Relaxed crystal structures

Pb2PtI6 (P21/c), relaxed in r2SCAN+rVV10:
{"group": "P2_1/c", "cell": {"a": 10.191, "b": 7.153, "c": 8.885, "beta": 90.19}, "sites": [["Pt", "2a", 0, 0, 0], ["Pb", "4e", 0.2748, 0.5424, 0.1107], ["I", "4e", 0.2412, 0.1227, -0.0302], ["I", "4e", 0.9418, 0.3025, 0.153], ["I", "4e", 0.4436, 0.8482, 0.3275]]}

PbPt2I6 (C2/m), relaxed in r2SCAN+rVV10:
{"group": "C2/m", "cell": {"a": 7.898, "b": 12.359, "c": 7.159, "beta": 97.74}, "sites": [["Pb", "2a", 0, 0, 0], ["Pt", "4g", 0, 0.3444, 0], ["I", "4i", 0.1349, 0.5, 0.2192], ["I", "8j", 0.1175, 0.2014, 0.2558]]}

HgPt2I6 (P1), relaxed in r2SCAN+rVV10:
{"group": "P1", "cell": {"a": 8.505, "b": 8.779, "c": 8.7, "alpha": 75.48, "beta": 75.2, "gamma": 89.98}, "sites": [["Pt", "1a", 0, 0, 0], ["Pt", "1a", 0.5002, -0.0034, 0.0003], ["Pt", "1a", -0.0082, 0.5035, -0.0005], ["Pt", "1a", 0.4911, 0.5057, -0.0007], ["Hg", "1a", 0.1283, 0.8947, 0.5067], ["Hg", "1a", 0.6161, 0.3587, 0.5049], ["I", "1a", 0.2483, 0.1741, 0.0132], ["I", "1a", 0.7548, 0.8196, -0.0111], ["I", "1a", 0.2417, 0.6875, -0.0084], ["I", "1a", 0.7374, 0.3232, 0.01], ["I", "1a", 0.9, 0.8982, 0.3193], ["I", "1a", 0.4556, 0.9322, 0.3182], ["I", "1a", 0.9437, 0.407, 0.3179], ["I", "1a", 0.3869, 0.4401, 0.3192], ["I", "1a", 0.0676, 0.1245, 0.6832], ["I", "1a", 0.5593, 0.0413, 0.6822], ["I", "1a", 0.0713, 0.5687, 0.679], ["I", "1a", 0.5793, 0.5962, 0.6785]]}

HgPt2I6 (P21/c), relaxed in r2SCAN+rVV10:
{"group": "P2_1/c", "cell": {"a": 10.31, "b": 8.682, "c": 7.229, "beta": 84.23}, "sites": [["Hg", "2b", 0.5, 0, 0], ["Pt", "4e", 0.1469, 0.1323, 0.9303], ["I", "4e", -0.0114, 0.0769, 0.2261], ["I", "4e", 0.2856, 0.3257, 0.1086], ["I", "4e", 0.349, 0.8263, 0.2232]]}

Hg2PtI6 (P-1), relaxed in r2SCAN+rVV10:
{"group": "P-1", "cell": {"a": 4.49, "b": 7.044, "c": 10.854, "alpha": 102.25, "beta": 89.48, "gamma": 84.81}, "sites": [["Pt", "1a", 0, 0, 0], ["Hg", "2i", 0.1122, 0.4123, 0.7474], ["I", "2i", 0.3258, 0.269, 0.9574], ["I", "2i", 0.9167, 0.1791, 0.237], ["I", "2i", 0.6669, 0.2601, 0.5909]]}

HgPt2I6 (P21/c), relaxed in r2SCAN+rVV10:
{"group": "P2_1/c", "cell": {"a": 11.704, "b": 8.477, "c": 7.138, "beta": 69.85}, "sites": [["Hg", "2b", 0.5, 0, 0], ["Pt", "4e", 0.1395, 0.1306, 0.8736], ["I", "4e", 0.9906, 0.0789, 0.2339], ["I", "4e", 0.2731, 0.3253, -0.0018], ["I", "4e", 0.3665, 0.8388, 0.8403]]}

Pb2RuI6 (P21/c), relaxed in r2SCAN+rVV10:
{"group": "P2_1/n", "cell": {"a": 7.288, "b": 8.002, "c": 10.534, "beta": 90.06}, "sites": [["Ru", "2a", 0, 0, 0], ["Pb", "4e", 0.9716, 0.5891, 0.2466], ["I", "4e", 0.1107, 0.9783, 0.244], ["I", "4e", 0.6909, 0.825, 0.0522], ["I", "4e", 0.8297, 0.2947, 0.0498]]}

Pb2OsI6 (P21/c), relaxed in r2SCAN+rVV10:
{"group": "P2_1/n", "cell": {"a": 7.308, "b": 7.994, "c": 10.518, "beta": 89.95}, "sites": [["Os", "2a", 0, 0, 0], ["Pb", "4e", 0.9736, 0.5886, 0.2474], ["I", "4e", 0.1086, 0.979, 0.2435], ["I", "4e", 0.6924, 0.8255, 0.0507], ["I", "4e", 0.829, 0.293, 0.0491]]}

Pb2PtI6 (P21/c), relaxed in r2SCAN:
{"group": "P2_1/c", "cell": {"a": 10.481, "b": 7.318, "c": 8.865, "beta": 89.9}, "sites": [["Pt", "2a", 0, 0, 0], ["Pb", "4e", 0.2806, 0.545, 0.1136], ["I", "4e", 0.2322, 0.1318, 0.9701], ["I", "4e", 0.9314, 0.2964, 0.1456], ["I", "4e", 0.4473, 0.8392, 0.3318]]}

Pb2PtI6 (P-1), relaxed in r2SCAN+rVV10:
{"group": "P-1", "cell": {"a": 4.383, "b": 11.482, "c": 7.41, "alpha": 81.78, "beta": 93.98, "gamma": 71.08}, "sites": [["Pt", "1a", 0, 0, 0], ["Pb", "2i", 0.4294, 0.2989, 1.0723], ["I", "2i", 0.0205, 0.7936, 0.2144], ["I", "2i", 0.1545, 0.0851, 0.2892], ["I", "2i", 0.8218, 0.4619, 0.2562]]}

Pb2PtI6 (C2/m), relaxed in r2SCAN+rVV10:
{"group": "C2/m", "cell": {"a": 16.719, "b": 4.383, "c": 9.372, "beta": 101.1}, "sites": [["Pb", "4i", 0.3154, 0, 0.7222], ["Pt", "2a", 0, 0, 0], ["I", "4i", 0.036, 0, 0.2845], ["I", "4i", 0.1548, 0, 0.9914], ["I", "4i", 0.3271, 0, 0.3857]]}

PbPt2I6 (I4/mcm), relaxed in r2SCAN+rVV10:
{"group": "I4/mcm", "cell": {"a": 7.849, "c": 21.531}, "sites": [["Pb", "4a", 0, 0, 0.25], ["Pt", "8g", 0, 0.5, 0.0887], ["I", "8h", 0.1581, 0.6581, 0], ["I", "16l", 0.1751, 0.6751, 0.1702]]}
